Relaxed structures from a DFT study of star-C4 adsorbed on Al-terminated γ-TiAl(110)

They can include metastable forms and reference structures, such as a clean host or a free molecule. Learned potentials proposed many of the starting structures, and made any amorphous part.

A slab (Al48C4Ti36), relaxed in rev-vdW-DF2 with the first 48 atoms held:
88
Lattice="12.1905 0 0 -4.0635 11.2331 0 0 0 22.5" pbc="T T F"
Al 0 1.404 6
Al 4.064 1.404 6
Al 8.127 1.404 6
Al 0 4.212 6
Al 4.064 4.212 6
Al 8.127 4.212 6
Al 0 7.021 6
Al 4.064 7.021 6
Al 8.127 7.021 6
Al 0 9.829 6
Al 4.064 9.829 6
Al 8.127 9.829 6
Ti 2.032 0 7.404
Ti 6.095 0 7.404
Ti 10.159 0 7.404
Ti 2.032 2.808 7.404
Ti 6.095 2.808 7.404
Ti 10.159 2.808 7.404
Ti -2.032 5.617 7.404
Ti 2.032 5.617 7.404
Ti 6.095 5.617 7.404
Ti -2.032 8.425 7.404
Ti 2.032 8.425 7.404
Ti 6.095 8.425 7.404
Al 0 1.404 8.808
Al 4.064 1.404 8.808
Al 8.127 1.404 8.808
Al 0 4.212 8.808
Al 4.064 4.212 8.808
Al 8.127 4.212 8.808
Al 0 7.021 8.808
Al 4.064 7.021 8.808
Al 8.127 7.021 8.808
Al 0 9.829 8.808
Al 4.064 9.829 8.808
Al 8.127 9.829 8.808
Ti 2.032 0 10.212
Ti 6.095 0 10.212
Ti 10.159 0 10.212
Ti 2.032 2.808 10.212
Ti 6.095 2.808 10.212
Ti 10.159 2.808 10.212
Ti -2.032 5.617 10.212
Ti 2.032 5.617 10.212
Ti 6.095 5.617 10.212
Ti -2.032 8.425 10.212
Ti 2.032 8.425 10.212
Ti 6.095 8.425 10.212
Al -0.034 1.477 11.608
Al 0.016 4.236 11.649
Al 4.064 4.189 11.613
Al 8.118 4.191 11.618
Al 0.015 7.022 11.64
Al 4.064 7.039 11.612
Al 8.121 7.02 11.633
Al 8.086 9.77 11.607
Al 4.053 1.387 11.651
Al 8.153 1.374 11.668
Al -0.003 9.825 11.655
Al 4.094 9.862 11.666
Ti -2.236 11.23 12.915
Ti 10.15 2.848 13.02
Ti 2.142 5.629 13.046
Ti 6.056 5.574 12.956
Ti 10.094 5.64 13.023
Ti 6.079 8.41 13.014
Ti 6.075 2.733 13.053
Ti 2.063 8.469 13.07
Ti 1.973 11.221 13.119
Ti 2.077 2.803 13.166
Ti -2.022 8.43 13.159
Ti 10.599 0.01 13.521
Al 8.102 4.138 14.332
Al 4.157 4.234 14.349
Al -0.043 4.444 14.323
Al 0.093 7.031 14.326
Al 4.102 7.048 14.346
Al 8.2 1.358 14.363
Al 8.002 6.798 14.354
Al 4.148 9.877 14.369
Al 4.119 1.4 14.505
Al 0.052 9.816 14.502
Al 0.007 1.94 14.613
Al 8.12 9.303 14.627
C 2.076 1.297 14.661
C -1.997 9.929 14.66
C 0.016 0.005 14.79
C 1.473 -0.001 14.983

A slab (Al48C4Ti36), relaxed in rev-vdW-DF2 with the first 48 atoms held:
88
Lattice="12.1905 0 0 -4.0635 11.2331 0 0 0 22.5" pbc="T T F"
Al 0 1.404 6
Al 4.064 1.404 6
Al 8.127 1.404 6
Al 0 4.212 6
Al 4.064 4.212 6
Al 8.127 4.212 6
Al 0 7.021 6
Al 4.064 7.021 6
Al 8.127 7.021 6
Al 0 9.829 6
Al 4.064 9.829 6
Al 8.127 9.829 6
Ti 2.032 0 7.404
Ti 6.095 0 7.404
Ti 10.159 0 7.404
Ti 2.032 2.808 7.404
Ti 6.095 2.808 7.404
Ti 10.159 2.808 7.404
Ti -2.032 5.617 7.404
Ti 2.032 5.617 7.404
Ti 6.095 5.617 7.404
Ti -2.032 8.425 7.404
Ti 2.032 8.425 7.404
Ti 6.095 8.425 7.404
Al 0 1.404 8.808
Al 4.064 1.404 8.808
Al 8.127 1.404 8.808
Al 0 4.212 8.808
Al 4.064 4.212 8.808
Al 8.127 4.212 8.808
Al 0 7.021 8.808
Al 4.064 7.021 8.808
Al 8.127 7.021 8.808
Al 0 9.829 8.808
Al 4.064 9.829 8.808
Al 8.127 9.829 8.808
Ti 2.032 0 10.212
Ti 6.095 0 10.212
Ti 10.159 0 10.212
Ti 2.032 2.808 10.212
Ti 6.095 2.808 10.212
Ti 10.159 2.808 10.212
Ti -2.032 5.617 10.212
Ti 2.032 5.617 10.212
Ti 6.095 5.617 10.212
Ti -2.032 8.425 10.212
Ti 2.032 8.425 10.212
Ti 6.095 8.425 10.212
Al 0.001 1.397 11.616
Al 4.056 1.406 11.624
Al 8.134 1.398 11.628
Al -0.001 4.188 11.603
Al -0.001 7.033 11.602
Al -0.002 9.835 11.617
Al 4.056 9.824 11.631
Al 8.136 9.814 11.62
Al 4.065 4.22 11.671
Al 8.128 4.211 11.671
Al 4.071 7.007 11.688
Al 8.12 6.998 11.683
Ti 2.012 2.795 13.041
Ti -1.931 5.6 12.974
Ti 1.927 5.613 12.976
Ti -2.021 8.415 13.026
Ti 2.006 8.425 13.041
Ti 6.109 8.458 13.026
Ti -2.036 11.231 13.003
Ti 2.003 11.226 13.024
Ti 6.131 11.205 13.024
Ti 6.092 2.774 13.093
Ti 10.181 2.78 13.05
Ti 6.099 5.624 13.272
Al 4.001 1.342 14.344
Al 8.182 1.338 14.338
Al 0.012 1.393 14.34
Al -0.01 9.823 14.344
Al 4.036 9.878 14.35
Al 0.001 4.201 14.362
Al -0.009 7.019 14.371
Al 8.164 9.873 14.355
Al 3.892 4.081 14.507
Al 8.297 4.072 14.509
Al 3.859 7.201 14.543
Al 8.345 7.189 14.547
C 6.095 3.89 14.673
C 4.798 5.739 15.286
C 7.396 5.734 15.289
C 6.096 5.161 15.385
